Relaxed structures: I4/mcm Ta5Si3(101) on P-62m Pt2Ge(11-21)

1 cell of Ta5Si3(101) on 1 of Pt2Ge(11-21), with [1-1-1] along [1-213]; the film is strained by +4.2% and −1.7% in the plane and −1.0% along its normal. The learned potential PET-MAD placed the film on the substrate, for up to three pairs of terminations. DFT then relaxed up to 6 Å on each side of the interface, with the rest of the substrate held and the rest of the film rigid, and the same atoms of each slab alone.

The interface (15 Ge, 30 Pt, 18 Si and 30 Ta atoms), relaxed in r2SCAN+rVV10:
93
Lattice="7.5916 0 0 1.3085 7.478 0 0 0 38.4" pbc="T T F"
Ge 1.921 6.757 6.965
Pt 3.5 4.883 7.248
Pt 0.481 1.737 7.519
Pt 5.335 2.682 7.524
Pt 7.113 7.304 7.516
Ge 2.77 2.581 7.582
Ge 5.897 5.19 7.58
Pt 2.943 0.032 7.923
Pt 8.377 4.59 7.934
Ge 6.328 1.514 9.401
Pt 1.703 7.021 9.532
Pt 3.732 2.045 9.823
Pt 6.246 4.157 9.824
Pt 3.501 4.861 9.978
Pt 0.966 2.278 10.33
Pt 6.491 6.925 10.323
Ge 0.864 4.939 10.48
Ge 3.903 7.474 10.471
Ge 4.639 3.516 11.763
Pt 6.291 1.548 11.932
Pt 2.122 3.961 12.306
Pt 4.633 6.071 12.306
Pt 1.842 6.843 12.364
Pt 3.5 1.444 12.699
Pt 6.874 4.279 12.699
Ge 0.888 1.969 12.83
Ge 6.89 6.85 12.87
Pt 4.502 3.637 14.335
Ge 2.709 5.526 14.302
Pt 1.707 0.671 14.648
Pt 5.583 1.058 14.838
Pt 7.691 5.754 14.951
Pt 4.957 6.309 15.037
Pt 1.583 3.419 15.194
Ge 6.622 3.541 15.57
Ge 3.468 1.917 15.834
Ge 7.496 0.16 16.169
Pt 1.644 5.359 17.334
Ge 4.288 6.026 17.287
Pt 6.564 1.966 17.63
Ge 1.194 3.01 17.786
Pt 4.108 0.825 17.934
Pt 6.493 4.819 17.902
Pt 1.348 0.178 18.427
Pt 3.967 3.928 18.597
Ta 7.723 6.993 18.897
Ta 2.644 1.972 19.915
Ta 1.849 4.726 20.06
Ta 4.786 6.47 20.084
Si 5.064 1.253 20.221
Ta 7.45 2.289 20.317
Si 6.836 4.862 20.282
Si 1.088 0.002 20.806
Ta 4.684 3.678 21.174
Ta 7.63 6.939 21.78
Si 2.318 3.125 22.276
Ta 3.569 0.807 22.413
Ta 2.842 5.637 22.45
Si 6.025 1.933 22.544
Ta 7.545 4.168 22.724
Si 5.485 5.77 22.878
Ta 0.809 1.122 23.289
Ta 4.57 3.5 24.032
Si 1.145 6.303 24.39
Ta 5.404 0.448 24.639
Si 6.94 2.687 24.773
Ta 3.786 6.442 24.773
Ta 1.821 3.816 24.907
Si 3.069 1.54 25.135
Ta 6.55 5.176 25.537
Ta 0.66 0.978 26.247
Si 4.14 4.615 26.648
Ta 5.384 2.338 26.88
Si 7.868 3.489 26.993
Ta 4.763 7.196 27.017
Ta 1.818 5.725 27.14
Si 7.387 7.333 27.397
Ta 2.659 2.639 27.75
Ta 6.427 5.055 28.503
Si 1.685 0.34 28.837
Ta 7.274 1.993 29.028
Si 1.241 4.26 29.229
Ta 4.359 0.54 29.296
Ta 3.699 5.35 29.36
Si 4.936 3.077 29.578
Ta 8.377 6.762 30.114
Ta 2.553 2.456 30.661
Ta 7.142 3.84 31.119
Si 5.967 6.188 31.183
Ta 3.554 7.176 31.406
Ta 5.292 1.37 31.535
Si 2.064 4.939 31.499
Si 0.289 1.406 31.653

The slab of P-62m Pt2Ge(11-21) alone (15 Ge and 30 Pt atoms), relaxed in r2SCAN+rVV10:
45
Lattice="7.5916 0 0 1.3085 7.478 0 0 0 24" pbc="T T F"
Ge 1.921 6.757 6.667
Pt 3.5 4.883 6.95
Pt 0.481 1.737 7.221
Pt 5.335 2.682 7.226
Pt 7.113 7.304 7.218
Ge 2.77 2.581 7.284
Ge 5.897 5.19 7.281
Pt 2.943 0.032 7.625
Pt 8.377 4.59 7.636
Ge 6.328 1.514 9.102
Pt 1.703 7.021 9.234
Pt 3.732 2.045 9.525
Pt 6.246 4.157 9.526
Pt 3.501 4.861 9.679
Pt 0.966 2.278 10.031
Pt 6.491 6.925 10.025
Ge 0.864 4.939 10.182
Ge 3.903 7.474 10.173
Ge 4.639 3.516 11.465
Pt 6.291 1.548 11.633
Pt 2.122 3.961 12.007
Pt 4.633 6.071 12.007
Pt 1.842 6.843 12.066
Pt 3.5 1.444 12.401
Pt 6.874 4.279 12.401
Ge 0.966 1.878 12.521
Ge 6.876 6.856 12.57
Pt 4.51 3.686 14.011
Ge 2.748 5.572 13.992
Pt 1.169 0.584 14.55
Pt 5.929 1.158 14.461
Pt 7.87 5.911 14.611
Pt 1.66 3.391 14.733
Pt 4.922 6.405 14.773
Ge 6.806 3.506 14.915
Ge 3.457 1.562 14.977
Pt 3.965 3.218 16.899
Pt 6.358 4.944 16.903
Ge 7.801 7.087 16.899
Pt 4.157 0.433 17.041
Pt 6.542 2.152 17.034
Pt 1.684 5.082 17.036
Ge 4.042 5.76 17.125
Pt 1.251 0.287 17.281
Ge 1.433 2.686 17.265

The strained slab of I4/mcm Ta5Si3(101) alone (18 Si and 30 Ta atoms), relaxed in r2SCAN+rVV10:
48
Lattice="7.5916 0 0 1.3085 7.478 0 0 0 25.6" pbc="T T F"
Ta 7.734 6.802 6.54
Ta 2.565 1.76 7.392
Si 6.745 4.642 7.413
Si 5.013 1.124 7.512
Ta 1.733 4.546 7.573
Ta 4.805 6.394 7.728
Si 2.306 7.218 7.824
Ta 7.438 2.184 7.947
Ta 4.61 3.543 8.524
Ta 7.592 6.82 9.192
Si 2.247 2.999 9.667
Ta 3.558 0.711 9.843
Ta 2.795 5.537 9.816
Si 5.94 1.823 9.96
Ta 7.471 4.04 10.112
Si 5.426 5.641 10.287
Ta 0.753 0.99 10.613
Ta 4.502 3.377 11.446
Si 1.12 6.185 11.798
Ta 5.363 0.31 12.031
Si 6.899 2.549 12.166
Ta 3.745 6.304 12.165
Ta 1.779 3.678 12.299
Si 3.028 1.402 12.528
Ta 6.509 5.038 12.929
Ta 0.619 0.84 13.639
Si 4.099 4.478 14.041
Ta 5.343 2.2 14.272
Si 7.826 3.351 14.385
Ta 4.722 7.058 14.409
Ta 1.777 5.587 14.532
Si 7.345 7.195 14.79
Ta 2.618 2.501 15.143
Ta 6.386 4.917 15.895
Si 1.644 0.202 16.229
Ta 7.233 1.855 16.421
Si 1.2 4.122 16.622
Ta 4.318 0.402 16.688
Ta 3.658 5.212 16.752
Si 4.895 2.939 16.97
Ta 8.336 6.624 17.506
Ta 2.511 2.318 18.054
Ta 7.1 3.702 18.511
Si 5.926 6.05 18.575
Ta 3.513 7.038 18.798
Ta 5.251 1.232 18.927
Si 2.023 4.802 18.892
Si 0.248 1.268 19.045

The interface (15 Ge, 30 Pt, 18 Si and 30 Ta atoms), relaxed in r2SCAN+rVV10:
93
Lattice="7.5916 0 0 1.3085 7.478 0 0 0 38.4" pbc="T T F"
Ge 1.921 6.757 7.04
Pt 3.5 4.883 7.323
Pt 0.481 1.737 7.594
Pt 5.335 2.682 7.599
Pt 7.113 7.304 7.591
Ge 2.77 2.581 7.657
Ge 5.897 5.19 7.654
Pt 2.943 0.032 7.998
Pt 8.377 4.59 8.008
Ge 6.328 1.514 9.475
Pt 1.703 7.021 9.607
Pt 3.732 2.045 9.898
Pt 6.246 4.157 9.899
Pt 3.501 4.861 10.052
Pt 0.966 2.278 10.404
Pt 6.491 6.925 10.398
Ge 3.903 7.474 10.546
Ge 0.864 4.939 10.555
Ge 4.639 3.516 11.838
Pt 6.291 1.548 12.006
Pt 2.122 3.961 12.38
Pt 4.633 6.071 12.38
Pt 1.842 6.843 12.439
Pt 3.5 1.444 12.774
Pt 6.874 4.279 12.774
Ge 6.859 6.873 12.844
Ge 0.931 1.887 12.98
Ge 2.869 5.493 14.33
Pt 4.549 3.563 14.409
Pt 7.966 6.015 14.778
Pt 6.522 1.464 14.907
Pt 1.674 0.584 14.964
Pt 1.489 3.35 15.115
Pt 5.12 6.224 15.205
Ge 4.012 1.292 15.251
Ge 6.697 3.93 15.585
Ge 7.355 0.155 16.793
Pt 2.161 5.393 16.933
Pt 4.05 3.395 17.226
Pt 5.025 0.846 17.493
Pt 7.077 5.729 17.502
Ge 1.54 2.962 17.559
Ge 4.602 5.752 17.58
Pt 1.966 0.412 17.877
Pt 6.622 3.119 18.09
Ta 3.542 2.104 19.482
Ta 2.833 4.896 19.59
Si 6.035 1.355 19.747
Si 7.786 5.183 19.721
Ta 5.65 6.748 19.801
Ta 0.822 2.531 20.123
Si 1.917 0.186 20.304
Ta 5.57 3.886 20.71
Ta 8.514 7.203 21.422
Si 3.149 3.344 21.792
Ta 4.457 1.086 22.017
Ta 3.692 5.854 21.998
Si 6.87 2.194 22.148
Ta 0.81 4.428 22.288
Si 6.323 6.018 22.462
Ta 1.67 1.361 22.883
Ta 5.417 3.744 23.596
Si 2.002 6.537 23.952
Ta 6.276 0.687 24.223
Ta 4.615 6.672 24.325
Si 7.792 2.92 24.352
Ta 2.674 4.058 24.483
Si 3.923 1.782 24.711
Ta 7.404 5.418 25.113
Ta 1.514 1.22 25.823
Si 4.994 4.858 26.224
Ta 6.238 2.58 26.456
Si 1.119 3.71 26.588
Ta 5.583 7.434 26.589
Ta 2.659 5.95 26.723
Si 6.912 0.087 26.991
Ta 3.517 2.879 27.309
Ta 7.278 5.288 28.104
Si 2.554 0.594 28.424
Ta 0.526 2.192 28.603
Si 2.082 4.458 28.788
Ta 5.202 0.736 28.925
Ta 4.489 5.554 28.915
Si 5.774 3.279 29.098
Ta 1.695 6.945 29.658
Ta 3.363 2.715 30.252
Ta 8.072 4.036 30.733
Si 7.007 6.483 30.93
Ta 4.516 7.339 30.978
Si 1.166 1.549 31.216
Ta 6.161 1.762 31.166
Si 2.898 5.195 31.197
Ta 5.359 4.519 31.38

The strained slab of I4/mcm Ta5Si3(101) alone (18 Si and 30 Ta atoms), relaxed in r2SCAN+rVV10:
48
Lattice="7.5916 0 0 1.3085 7.478 0 0 0 25.6" pbc="T T F"
Ta 3.454 2.18 6.863
Si 5.893 1.447 7.024
Ta 2.629 4.871 7.074
Si 7.641 5.122 7.054
Ta 5.593 6.782 7.243
Si 1.853 0.232 7.462
Ta 0.718 2.655 7.497
Ta 5.45 3.922 8.015
Ta 8.434 7.2 8.577
Si 3.066 3.37 9.176
Ta 4.334 1.083 9.322
Ta 3.611 5.911 9.301
Si 6.741 2.176 9.455
Ta 8.286 4.418 9.633
Si 6.253 6.042 9.799
Ta 1.546 1.36 10.141
Ta 5.326 3.765 10.93
Si 1.906 6.543 11.253
Ta 6.186 0.68 11.536
Si 7.706 2.905 11.675
Ta 4.519 6.675 11.651
Ta 2.594 4.059 11.804
Si 3.843 1.783 12.033
Ta 7.323 5.419 12.434
Ta 1.433 1.221 13.144
Si 4.914 4.859 13.546
Ta 6.158 2.581 13.778
Si 1.039 3.711 13.91
Ta 5.503 7.434 13.91
Ta 2.579 5.951 14.044
Si 6.832 0.088 14.312
Ta 3.436 2.88 14.631
Ta 7.198 5.289 15.426
Si 2.474 0.595 15.746
Ta 0.445 2.192 15.925
Si 2.002 4.459 16.109
Ta 5.121 0.737 16.247
Ta 4.409 5.555 16.237
Si 5.693 3.28 16.42
Ta 1.615 6.946 16.98
Ta 3.283 2.715 17.573
Ta 7.991 4.037 18.054
Si 6.927 6.484 18.252
Ta 4.436 7.339 18.3
Si 1.086 1.55 18.538
Ta 6.081 1.763 18.488
Si 2.817 5.196 18.519
Ta 5.279 4.519 18.702

The interface (15 Ge, 30 Pt, 18 Si and 30 Ta atoms), relaxed in r2SCAN+rVV10:
93
Lattice="7.5916 0 0 1.3085 7.478 0 0 0 38.4" pbc="T T F"
Ge 1.921 6.757 6.753
Pt 3.5 4.883 7.037
Pt 0.481 1.737 7.308
Pt 5.335 2.682 7.313
Pt 7.113 7.304 7.304
Ge 2.77 2.581 7.37
Ge 5.897 5.19 7.368
Pt 2.943 0.032 7.712
Pt 8.377 4.59 7.722
Ge 6.328 1.514 9.189
Pt 1.703 7.021 9.32
Pt 3.732 2.045 9.611
Pt 6.246 4.157 9.612
Pt 3.501 4.861 9.766
Pt 0.966 2.278 10.118
Pt 6.491 6.925 10.111
Ge 0.864 4.939 10.268
Ge 3.903 7.474 10.259
Ge 4.639 3.516 11.551
Pt 6.291 1.548 11.72
Pt 2.122 3.961 12.094
Pt 4.633 6.071 12.094
Pt 1.842 6.843 12.152
Pt 3.5 1.444 12.487
Pt 6.874 4.279 12.487
Ge 0.936 1.889 12.632
Ge 6.879 6.894 12.69
Ge 2.955 5.515 13.936
Pt 4.739 3.675 14.32
Pt 1.619 0.562 14.578
Pt 6.505 1.384 14.613
Pt 8.043 6.026 14.712
Ge 7.101 3.804 14.901
Pt 5.258 6.454 14.853
Ge 3.887 1.493 15.02
Pt 2.042 3.348 15.006
Pt 2.889 5.71 16.471
Ge 0.321 0.327 16.71
Pt 5.141 0.708 16.996
Pt 7.607 2.733 17.019
Ge 5.393 5.928 17.215
Pt 4.915 3.392 17.375
Ge 2.457 3.436 17.462
Pt 7.883 5.85 17.615
Si 3.834 0.371 19.062
Pt 1.468 1.152 19.059
Ta 3.596 5.609 19.159
Ta 6.232 1.556 19.332
Ta 8.215 3.897 19.326
Si 5.646 4.144 19.476
Si 1.348 6.753 19.779
Ta 3.457 2.887 20.113
Ta 6.572 6.179 20.701
Si 1.129 2.267 21.375
Si 4.82 1.158 21.534
Ta 1.688 4.834 21.497
Ta 3.678 7.46 21.456
Ta 6.408 3.361 21.817
Si 4.364 4.977 21.889
Ta 7.202 0.307 22.363
Ta 3.377 2.709 23.046
Si 7.546 5.497 23.411
Ta 5.526 7.126 23.64
Si 5.742 1.869 23.832
Ta 2.61 5.65 23.774
Ta 0.646 3.034 24.002
Si 1.879 0.746 24.177
Ta 5.359 4.383 24.578
Ta 7.061 0.184 25.288
Si 2.95 3.822 25.69
Ta 4.194 1.545 25.922
Si 6.666 2.675 26.054
Ta 3.539 6.398 26.054
Ta 8.207 4.915 26.188
Si 6.177 6.535 26.417
Ta 1.478 1.86 26.761
Ta 5.229 4.269 27.588
Si 1.853 7.081 27.898
Ta 6.104 1.206 28.118
Si 7.637 3.43 28.261
Ta 2.43 4.538 28.358
Ta 4.486 7.192 28.371
Si 3.74 2.253 28.537
Ta 7.282 5.931 29.019
Ta 1.379 1.69 29.692
Ta 6.112 3.135 30.271
Si 4.949 5.547 30.407
Ta 2.417 6.323 30.467
Ta 4.241 0.704 30.617
Si 0.955 4.08 30.721
Si 6.817 0.651 30.831
Ta 3.411 3.516 30.799
Ta 7.164 5.918 31.665

The strained slab of I4/mcm Ta5Si3(101) alone (18 Si and 30 Ta atoms), relaxed in r2SCAN+rVV10:
48
Lattice="7.5916 0 0 1.3085 7.478 0 0 0 25.6" pbc="T T F"
Si 5.822 4.016 6.538
Ta 0.806 4.043 6.648
Si 3.979 0.469 6.68
Ta 3.831 5.659 6.746
Ta 6.463 1.56 7.059
Si 1.466 6.719 7.117
Ta 3.57 2.948 7.577
Ta 6.606 6.134 8.075
Si 1.136 2.324 8.629
Ta 2.376 0.025 8.809
Si 4.832 1.127 8.945
Ta 1.71 4.855 8.904
Ta 6.381 3.389 9.141
Si 4.378 5.046 9.334
Ta 7.244 0.337 9.701
Ta 3.434 2.749 10.45
Si 7.59 5.535 10.803
Ta 5.57 7.15 11.029
Si 5.804 1.902 11.199
Ta 2.624 5.687 11.177
Ta 0.685 3.062 11.34
Si 1.94 0.783 11.558
Ta 5.42 4.42 11.96
Ta 7.122 0.221 12.669
Si 3.011 3.859 13.071
Ta 4.255 1.582 13.303
Si 6.727 2.712 13.435
Ta 3.599 6.435 13.435
Ta 8.268 4.952 13.569
Si 6.238 6.572 13.798
Ta 1.539 1.897 14.142
Ta 5.29 4.306 14.969
Si 1.914 7.118 15.279
Ta 6.165 1.243 15.499
Si 7.698 3.466 15.642
Ta 2.491 4.575 15.739
Ta 4.547 7.229 15.752
Si 3.8 2.29 15.918
Ta 7.343 5.968 16.4
Ta 1.44 1.727 17.073
Ta 6.172 3.172 17.652
Si 5.01 5.584 17.788
Ta 2.477 6.36 17.849
Ta 4.301 0.741 17.998
Si 1.016 4.117 18.102
Si 6.878 0.688 18.212
Ta 3.472 3.553 18.18
Ta 7.224 5.955 19.046
